Relaxed structures from a DFT study of the gas-phase reaction Ru(cyclo[CHCHCHCHN])(EtCp) + Si(OH)4 → Ru(OSi(OH)3)(EtCp) + cyclo[CHCHCHCHNH]; second reactant: a molecular model of a silanol, in a model with no Si-H, surface modeled: silica

They can include metastable forms and fragments. Learned potentials proposed many of the starting structures.

The reactants' complex (11 C, 17 H, 1 N, 4 O, 1 Ru and 1 Si atoms, singlet), relaxed in ωB97X-D3(BJ):
35
pbc="F F F"
Ru 1.408 -0.092 0.606
C -0.544 0.682 -2.587
H -0.773 1.284 -3.479
H -1.287 -0.128 -2.524
H -0.672 1.313 -1.695
C 0.879 0.132 -2.656
H 1.6 0.96 -2.754
H 0.993 -0.483 -3.567
C 1.277 -0.709 -1.474
C 0.426 -1.537 -0.672
H -0.657 -1.616 -0.761
C 1.236 -2.221 0.292
H 0.875 -2.916 1.048
C 2.594 -1.82 0.093
H 3.455 -2.16 0.666
C 2.618 -0.881 -0.988
H 3.503 -0.389 -1.39
C 1.752 2.029 1.051
H 2.245 2.739 0.39
C 2.359 1.231 2.069
H 3.411 1.206 2.347
C 1.302 0.492 2.672
H 1.347 -0.203 3.508
N 0.096 0.804 2.079
C 0.361 1.733 1.093
H -0.457 2.149 0.508
O -2.361 -0.407 2.04
H -1.463 0.012 2.114
Si -3.22 -0.184 0.697
O -4.813 -0.335 1.072
H -5.051 -0.057 1.962
O -2.816 1.279 0.062
H -3.118 1.428 -0.839
O -2.98 -1.271 -0.52
H -3.523 -2.064 -0.463
